Relaxed structures from a DFT study of interstitial Cl in amorphous In-Ga-Zn oxide (In:Ga:Zn = 2:2:1)

They can include metastable forms and reference structures, such as a clean host or a free molecule. Learned potentials proposed many of the starting structures, and made any amorphous part.

A periodic cell (ClGa28In28O98Zn14, charge -1), relaxed in r2SCAN:
169
Lattice="12.9176 0 0 0 12.9176 0 0 0 12.9176" pbc="T T T"
O 7.628 7.827 0.018
O 4.931 0.775 0.142
Ga 8.598 11.562 0.244
O 0.871 11.442 0.301
Ga 9.18 3.464 0.429
Ga 1.423 6.827 0.443
In 1.142 0.581 0.544
O 3.915 3.76 0.633
O 0.932 2.639 0.747
In 4.394 5.836 0.71
In 9.132 6.522 0.703
O 1.946 8.566 0.827
Ga 11.843 11.095 0.933
O 7.758 0.055 1.045
In 12.221 3.992 1.032
O 10.697 2.386 1.067
O 12.588 6.323 1.104
O 9.972 10.712 1.134
O 11.901 0.085 1.151
O 10.178 4.821 1.437
Ga 3.745 9.343 1.366
O 7.692 2.828 1.488
O 4.889 7.803 1.538
O 4.794 11.112 1.544
Ga 6.692 7.947 1.61
Zn 4.159 0.158 1.844
O 2.404 5.798 1.752
In 2.37 3.597 2.002
O 7.541 6.375 2.223
O 2.313 0.483 2.333
O 10.182 7.636 2.288
Zn 9.395 9.372 2.371
Zn 1.17 9.254 2.529
O 7.445 9.316 2.548
O 12.444 10.268 2.516
In 7.503 1.103 2.845
O 0.457 4.285 2.805
In 6.921 4.307 2.755
O 5.019 5.071 2.814
Ga 11.799 6.924 2.751
In 11.327 1.225 2.945
O 2.953 9.8 2.967
O 5.541 0.487 3.109
In 6.129 10.86 3.085
Zn 10.091 4.562 3.342
O 9.408 0.602 3.46
O 0.34 7.742 3.664
O 3.182 2.677 3.823
In 1.634 6.064 3.905
Ga 1.975 1.254 3.983
O 10.931 3 3.971
O 9.889 10.432 3.968
O 11.519 5.689 4.135
Zn 8.173 6.808 4.078
Ga 11.785 10.704 4.147
O 0.196 1.792 4.151
O 6.836 2.656 4.229
O 8.399 4.809 4.201
O 3.356 7.209 4.174
Ga 4.804 6.13 4.303
Zn 5.027 1.794 4.422
O 7.414 11.839 4.366
Ga 12.599 3.721 4.489
Ga 9.234 12.1 4.536
O 11.807 12.507 4.525
O 6.316 7.067 4.703
O 5.569 9.739 4.824
In 3.528 9.218 4.883
O 1.351 4.388 5.176
Cl 4.041 12.051 5.229
O 9.43 7.406 5.327
O 1.665 9.83 5.591
O 1.752 0.627 5.739
O 11.733 9.683 5.662
In 8.18 3.439 5.768
Zn 3.144 3.587 5.784
In 9.52 9.353 5.803
Ga 12.804 0.521 5.851
O 4.383 5.228 5.934
Zn 10.605 5.91 5.944
In 0.252 8.226 6.052
O 4.426 2.031 6.235
Ga 6.199 8.065 6.235
In 6.361 11.289 6.17
O 1.616 6.694 6.282
O 9.516 11.718 6.298
O 11.892 4.167 6.367
O 9.472 2.022 6.557
O 6.865 0.361 6.719
O 7.493 9.355 6.674
O 4.418 8.402 6.859
O 9.285 4.826 7.027
O 6.572 3.566 7.166
O 11.822 6.919 7.23
Ga 1.331 10.674 7.212
O 12.894 11.941 7.208
In 3.218 0.549 7.268
O 12.172 1.544 7.272
Ga 10.882 2.949 7.343
In 0.69 4.987 7.314
O 6.807 6.522 7.348
Ga 5.593 5.099 7.364
Zn 11.125 11.14 7.424
Ga 5.968 1.842 7.484
O 2.404 3.729 7.59
In 3.247 6.83 7.634
In 8.854 0.322 7.668
O 10.124 9.511 7.862
O 0.79 9.1 8.007
O 2.739 11.478 8.04
O 5.657 10.969 8.105
Ga 8.286 5.754 8.276
Ga 10.751 7.838 8.39
O 4.763 1.038 8.673
In 8.064 9.346 8.743
O 4.63 5.743 8.783
O 9.062 7.31 8.838
O 7.573 1.493 8.933
O 8.092 11.493 8.884
O 10.638 12.494 8.851
O 1.893 1.102 8.974
O 1.707 6.225 8.967
In 4.053 10.113 8.952
In 12.58 0.397 9.054
Ga 1.982 2.981 9.19
O 10.436 3.144 9.151
O 0.28 3.772 9.218
In 6.268 12.606 9.32
O 7.705 4.681 9.694
In 0.747 7.892 9.715
Zn 8.585 2.875 9.842
O 3.759 8.253 9.773
O 11.648 8.209 9.943
Zn 5.374 7.019 10.127
O 6.597 8.637 10.11
Zn 9.473 11.659 10.193
O 0.792 11.931 10.268
Ga 2.49 12.745 10.324
Ga 11.846 3.294 10.351
O 4.005 11.669 10.486
O 2.852 3.632 10.65
Zn 2.289 5.455 10.747
O 9.137 9.644 10.789
O 12.125 1.508 10.861
O 1.624 9.31 10.943
O 6.689 12.664 11.279
Ga 6.848 4.676 11.377
Ga 10.708 8.891 11.398
O 6.033 2.996 11.528
O 0.705 6.536 11.537
Ga 3.154 8.499 11.575
Ga 7.514 9.069 11.647
Ga 0.629 10.67 11.596
O 2.474 0.894 11.824
O 8.959 2.268 11.828
O 5.615 5.956 11.768
O 11.586 4.24 11.895
O 9.723 12.314 11.904
In 3.992 2.43 11.975
Zn 11.817 6.155 11.968
O 3.09 6.719 12.133
O 11.861 10.11 12.15
O 10.378 7.314 12.183
In 10.747 1.077 12.366
In 5.232 11.575 12.355
In 7.005 1.415 12.492
O 4.217 9.643 12.468
O 8.242 4.874 12.571
O 7.14 10.508 12.703

A periodic cell (ClGa28In28O98Zn14, charge -1), relaxed in HSE06:
169
Lattice="12.9176 0 0 0 12.9176 0 0 0 12.9176" pbc="T T T"
O 7.663 7.849 0.026
O 4.925 0.769 0.138
Ga 8.603 11.588 0.238
O 0.843 11.466 0.286
Ga 9.169 3.464 0.425
Ga 1.428 6.821 0.442
In 1.147 0.581 0.583
O 3.886 3.773 0.639
In 4.386 5.837 0.713
In 9.148 6.518 0.688
O 0.92 2.626 0.79
O 1.96 8.56 0.813
Ga 11.838 11.11 0.935
O 7.777 0.103 1.011
In 12.212 3.975 1.032
O 10.686 2.384 1.052
O 12.599 6.308 1.095
O 9.967 10.743 1.142
O 11.896 0.098 1.163
O 10.184 4.817 1.425
Ga 3.765 9.339 1.383
O 7.696 2.865 1.502
O 4.906 7.799 1.522
Ga 6.709 7.927 1.602
O 4.832 11.101 1.576
O 2.403 5.798 1.757
Zn 4.189 0.15 1.864
In 2.353 3.609 2.008
O 7.56 6.364 2.211
O 2.329 0.463 2.347
O 10.2 7.643 2.251
Zn 9.403 9.374 2.36
Zn 1.167 9.25 2.517
O 12.445 10.284 2.515
O 7.449 9.289 2.555
Ga 11.797 6.909 2.735
In 7.507 1.14 2.812
O 0.446 4.294 2.799
In 6.934 4.322 2.773
O 5.041 5.078 2.816
In 11.31 1.205 2.953
O 2.959 9.767 2.975
O 5.569 0.525 3.111
In 6.134 10.802 3.12
Zn 10.094 4.549 3.33
O 9.382 0.583 3.46
O 0.336 7.728 3.641
O 3.169 2.682 3.809
O 10.945 2.986 3.943
In 1.616 6.064 3.899
Ga 1.978 1.252 3.981
O 9.88 10.43 3.973
O 11.505 5.688 4.124
Zn 8.16 6.804 4.083
Ga 11.771 10.712 4.141
O 0.202 1.786 4.155
O 6.855 2.671 4.237
O 8.413 4.807 4.209
O 3.345 7.175 4.187
Ga 4.801 6.116 4.313
Zn 5.036 1.82 4.417
O 7.384 11.781 4.406
Ga 12.603 3.711 4.478
Ga 9.189 12.082 4.532
O 11.821 12.51 4.516
O 6.309 7.054 4.711
O 5.544 9.72 4.848
In 3.52 9.178 4.891
O 1.348 4.394 5.161
Cl 4.052 12.049 5.226
O 9.428 7.429 5.305
O 11.734 9.682 5.647
O 1.676 9.798 5.605
O 1.766 0.63 5.738
Ga 12.819 0.518 5.844
In 8.177 3.452 5.781
Zn 3.135 3.583 5.785
In 9.514 9.357 5.807
O 4.389 5.218 5.949
Zn 10.592 5.924 5.931
In 0.241 8.23 6.066
O 4.414 2.019 6.232
Ga 6.195 8.04 6.249
In 6.325 11.259 6.201
O 1.584 6.689 6.285
O 9.526 11.727 6.287
O 11.898 4.155 6.359
O 9.462 2.033 6.564
O 6.858 0.323 6.75
O 7.482 9.338 6.688
O 4.409 8.339 6.832
O 9.277 4.836 7.022
O 6.562 3.547 7.165
O 11.807 6.926 7.214
Ga 1.332 10.665 7.206
O 12.906 11.94 7.196
In 3.221 0.525 7.271
O 12.172 1.532 7.267
Ga 10.889 2.941 7.335
In 0.679 4.985 7.303
O 6.815 6.5 7.348
Ga 5.6 5.088 7.384
Zn 11.132 11.139 7.404
Ga 5.956 1.823 7.459
O 2.396 3.758 7.589
In 3.246 6.779 7.589
In 8.862 0.315 7.655
O 10.122 9.507 7.851
O 0.744 9.116 8.01
O 2.743 11.461 8.02
O 5.642 10.947 8.142
Ga 8.293 5.755 8.284
Ga 10.756 7.843 8.389
O 4.776 1.008 8.652
In 8.068 9.339 8.745
O 4.63 5.761 8.782
O 9.07 7.311 8.831
O 10.645 12.487 8.832
O 7.603 1.476 8.928
O 8.105 11.478 8.878
In 12.572 0.396 9.042
O 1.907 1.117 8.976
O 1.717 6.252 8.957
In 4.027 10.161 9.031
O 10.447 3.164 9.136
Ga 1.988 2.996 9.185
O 0.287 3.78 9.211
In 6.306 12.608 9.29
O 7.7 4.679 9.693
In 0.762 7.907 9.709
Zn 8.597 2.879 9.829
O 3.769 8.304 9.833
O 11.661 8.195 9.936
O 6.632 8.63 10.122
Zn 5.354 7.043 10.15
Zn 9.501 11.643 10.182
Ga 11.853 3.296 10.338
O 0.781 11.96 10.269
Ga 2.463 12.795 10.364
O 3.944 11.691 10.532
O 2.864 3.638 10.643
Zn 2.309 5.474 10.734
O 12.094 1.508 10.837
O 9.16 9.641 10.786
O 1.601 9.325 10.949
O 6.643 12.664 11.256
Ga 6.85 4.679 11.381
Ga 10.724 8.877 11.391
O 6.021 3.004 11.55
O 0.724 6.553 11.532
Ga 3.12 8.524 11.623
Ga 7.539 9.082 11.65
Ga 0.606 10.691 11.585
O 8.946 2.272 11.825
O 5.62 5.955 11.784
O 2.449 0.939 11.855
O 11.626 4.23 11.89
O 9.72 12.334 11.89
In 3.984 2.446 11.996
Zn 11.842 6.144 11.968
O 3.099 6.728 12.141
O 11.847 10.122 12.145
O 10.398 7.304 12.176
In 10.739 1.088 12.357
In 6.997 1.405 12.449
In 5.226 11.583 12.366
O 4.193 9.679 12.494
O 8.259 4.881 12.552
O 7.154 10.532 12.685
